Relaxed surfaces of YSbRh (P-62m)

Miller indices refer to the conventional cell with roughly a = 7.5 Å, c = 3.9 Å. A slab's termination, or an adsorbate's site, needn't be the most stable one. Unless it was free, the lattice is the bulk crystal's, which may come from another functional.

A (11-21) slab (12 Rh, 12 Sb and 12 Y atoms), relaxed in r2SCAN with the first 18 atoms held:
36
Lattice="8.4213 0 0 -1.4322 8.2986 0 0 0 24.7762" pbc="T T F"
Rh 4.211 1.667 10.357
Rh 0.926 4.433 10.357
Y 7.114 2.429 10.633
Y 1.183 7.423 10.633
Sb 6.937 5.575 11.078
Sb 4.314 7.784 11.078
Y 3.829 4.546 11.16
Sb 1.8 2.138 11.624
Rh 0 0 11.711
Rh 6.063 3.866 13.065
Rh 2.778 6.632 13.065
Y 4.468 1.324 13.341
Y 0.544 4.628 13.341
Sb 7.599 1.685 13.786
Sb 0.368 7.775 13.786
Y 5.681 6.746 13.867
Sb 3.653 4.337 14.331
Rh 1.852 2.199 14.419
Rh 7.51 2.345 8.002
Rh 1.033 7.799 8.002
Y 5.229 0.247 8.098
Y -0.646 5.194 8.098
Sb 5.086 3.403 8.201
Sb 2.488 5.591 8.201
Y 2.019 2.398 8.51
Sb 6.948 8.249 8.69
Rh 5.027 5.968 9.137
Rh 6.037 0.47 15.648
Rh -0.563 6.029 15.648
Y 6.238 3.45 16.047
Y 2.339 6.733 16.047
Y 0.454 0.539 16.467
Sb 3.639 1.551 16.601
Sb 0.909 3.85 16.601
Rh 3.676 4.364 16.859
Sb 5.423 6.439 17.035

A (11-21) slab (24 Rh, 24 Sb and 24 Y atoms), relaxed in r2SCAN with the first 26 atoms held:
72
Lattice="8.4213 0 0 2.8645 16.5972 0 0 0 26.13" pbc="T T F"
Rh 0.926 2.233 11.711
Rh 7.495 7.766 11.711
Rh 2.358 10.532 11.711
Rh 8.927 16.064 11.711
Y 3.829 1.471 11.987
Y 7.752 4.776 11.987
Y 5.261 9.77 11.987
Y 9.185 13.074 11.987
Sb 2.462 4.414 12.432
Sb 5.085 6.623 12.432
Sb 3.894 12.713 12.432
Sb 6.517 14.922 12.432
Y 1.977 7.652 12.514
Y 3.409 15.951 12.514
Sb 6.937 1.762 12.977
Sb 8.37 10.061 12.977
Rh 5.137 3.9 13.065
Rh 6.569 12.199 13.065
Rh 2.778 0.034 14.419
Rh 9.347 5.566 14.419
Rh 4.211 8.333 14.419
Rh 10.78 13.865 14.419
Y 1.183 2.576 14.694
Y 7.114 7.571 14.694
Y 2.616 10.875 14.694
Y 8.546 15.869 14.694
Rh 8.245 0.197 7.996
Rh 4.129 1.585 9.313
Rh 7.542 4.481 9.339
Rh 9.066 12.736 9.33
Y 1.889 3.667 9.441
Rh 5.644 9.874 9.355
Y 3.405 11.93 9.443
Y 7.369 15.327 9.431
Y 5.921 7.008 9.452
Sb 1.79 0.456 9.597
Sb 9.059 6.634 9.564
Sb 3.229 8.782 9.559
Sb 10.548 14.887 9.591
Y 7.098 1.561 9.835
Y 8.589 9.809 9.873
Sb 6.558 12.256 10.04
Sb 5.043 3.971 10.067
Rh 3.186 6.194 10.466
Rh 4.667 14.481 10.491
Sb 4.351 2.219 15.138
Sb 8.357 12.697 15.141
Sb 6.973 4.408 15.177
Sb 5.742 10.478 15.192
Y 5.255 13.749 15.212
Y 3.831 5.465 15.252
Sb 1.763 7.893 15.628
Sb 3.221 16.188 15.591
Rh 7.035 1.653 15.732
Rh 8.417 9.995 15.761
Rh 2.776 3.401 16.997
Rh 6.026 6.147 16.982
Rh 4.173 11.781 16.975
Rh 7.413 14.47 16.988
Y 2.949 0.469 17.374
Y 9.055 5.661 17.405
Y 4.127 8.621 17.425
Y 10.339 13.803 17.365
Y 5.697 3.281 17.843
Y 7.026 11.626 17.832
Sb 8.824 2.443 17.928
Sb 7.279 8.386 17.877
Sb 10.194 10.722 17.906
Sb 6.036 0.029 17.951
Rh 3.258 16.175 18.127
Sb 3.723 5.574 18.437
Sb 4.993 14.084 18.365

A (30-32) slab (24 Rh, 24 Sb and 24 Y atoms), relaxed in r2SCAN:
72
Lattice="7.4377 0 0 0 17.5028 0 0 0 26.0597" pbc="T T F"
Sb 4.662 2.294 7.628
Sb 5.356 13.649 7.885
Y 5.901 16.798 7.944
Sb 4.681 7.569 8.039
Y 6.612 4.817 8.075
Rh 3.879 4.799 8.216
Rh 7.212 1.892 8.303
Rh 7.32 7.764 8.325
Y 6.008 10.518 8.325
Sb 1.095 12.285 8.946
Y 2.199 9.363 9.108
Sb 1.761 6.125 9.278
Rh 3.837 0.316 9.493
Rh 3.805 11.941 9.477
Rh 7.373 14.738 9.533
Y 2.95 14.846 9.508
Y 2.224 2.9 9.609
Sb 1.119 17.43 9.556
Y 5.966 1.902 10.623
Sb 4.718 4.844 10.648
Rh 0.004 4.53 10.808
Rh 3.725 7.393 10.844
Y 6.675 7.424 10.848
Rh 7.431 10.342 10.795
Sb 5.5 16.167 10.933
Sb 4.699 9.981 11.125
Y 5.991 12.916 11.09
Y 2.239 11.991 11.936
Sb 0.998 14.907 12.063
Rh 3.704 2.922 12.281
Sb 1.749 8.759 12.267
Rh 3.714 14.609 12.294
Rh 0.021 17.495 12.328
Y 2.968 17.495 12.311
Y 2.223 5.53 12.534
Sb 0.997 2.595 12.584
Y 5.942 4.559 13.526
Sb 4.716 7.494 13.476
Rh 3.74 10.096 13.732
Y 6.687 10.096 13.749
Sb 5.468 1.329 13.792
Rh 7.423 7.166 13.779
Rh 7.433 12.982 13.766
Sb 4.716 12.684 13.997
Y 5.958 15.6 14.124
Sb 0.98 0.107 14.934
Y 2.272 14.675 14.97
Sb 1.781 11.424 15.126
Rh 0.006 2.695 15.216
Y 2.956 2.664 15.212
Rh 3.723 5.558 15.252
Rh 3.712 17.249 15.265
Sb 0.999 5.244 15.412
Y 2.248 8.187 15.437
Y 5.943 7.188 16.45
Sb 4.838 10.161 16.504
Rh 3.654 12.852 16.526
Rh 0.118 9.773 16.566
Y 6.669 12.745 16.552
Rh 0.086 15.65 16.582
Sb 5.48 3.963 16.782
Y 5.918 0.725 16.952
Sb 4.813 15.306 17.114
Rh 3.601 2.324 17.735
Y 2.289 17.073 17.735
Rh 0.161 5.29 17.844
Rh 3.493 8.196 17.757
Sb 0.962 2.519 18.021
Y 2.893 5.271 17.984
Y 2.182 10.793 18.115
Sb 1.638 13.942 18.175
Sb 0.943 7.794 18.432

A (10-10) slab (6 Rh, 6 Sb and 6 Y atoms), relaxed in r2SCAN with the first 7 atoms held:
18
Lattice="3.9495 0 0 0 7.4377 0 0 0 26.4678" pbc="T T F"
Y 0 5.2 11.527
Rh 1.975 0 11.944
Sb 1.975 2.729 12.377
Y 0 0.757 14.091
Rh 0 3.719 14.091
Sb 1.975 5.699 14.091
Sb 1.975 2.729 15.806
Sb 1.975 1.958 7.477
Y 0 4.37 7.864
Rh 0 0.109 7.98
Sb 1.975 6.417 9.321
Rh 1.975 3.705 9.775
Y 0 1.46 10.216
Rh 1.975 0.068 16.218
Y 0 5.268 16.716
Y 0 1.543 18.031
Rh 1.975 3.892 18.112
Sb 1.975 6.591 18.886

A (10-11) slab (12 Rh, 12 Sb and 12 Y atoms), relaxed in r2SCAN with the first 14 atoms held:
36
Lattice="7.4377 0 0 3.7189 7.5557 0 0 0 28.425" pbc="T T F"
Sb 4.709 7.126 11.913
Rh 7.438 6.758 12.139
Y 2.961 2.064 12.7
Rh 7.438 2.064 12.7
Rh 3.719 4.927 13.262
Sb 8.428 4.559 13.488
Y 9.676 7.434 14.041
Sb 5.458 3.097 14.384
Y 5.957 6.315 14.727
Sb 0.99 1.635 15.28
Rh 3.719 1.266 15.506
Y 2.961 4.129 16.067
Rh 7.438 4.129 16.067
Rh 3.719 6.992 16.629
Sb 9.085 6.603 7.67
Y 5.842 2.167 8.206
Sb 4.673 5.044 8.471
Rh 7.382 4.803 8.893
Rh 11.071 7.432 9.44
Y 6.608 7.49 9.401
Sb 8.488 2.5 9.902
Rh 3.781 2.853 9.972
Y 9.658 5.331 10.626
Sb 5.466 1.017 11.054
Y 5.979 4.264 11.32
Sb 8.414 6.616 16.823
Y 5.935 1.924 17.395
Sb 5.441 5.193 17.737
Y 2.223 0.826 18.152
Rh 3.824 3.323 18.839
Sb 8.571 3.668 18.802
Rh 7.431 6.188 19.283
Y 10.331 6.267 19.314
Rh 7.166 1.548 19.739
Sb 4.581 0.981 20.314
Y 5.978 3.846 20.469
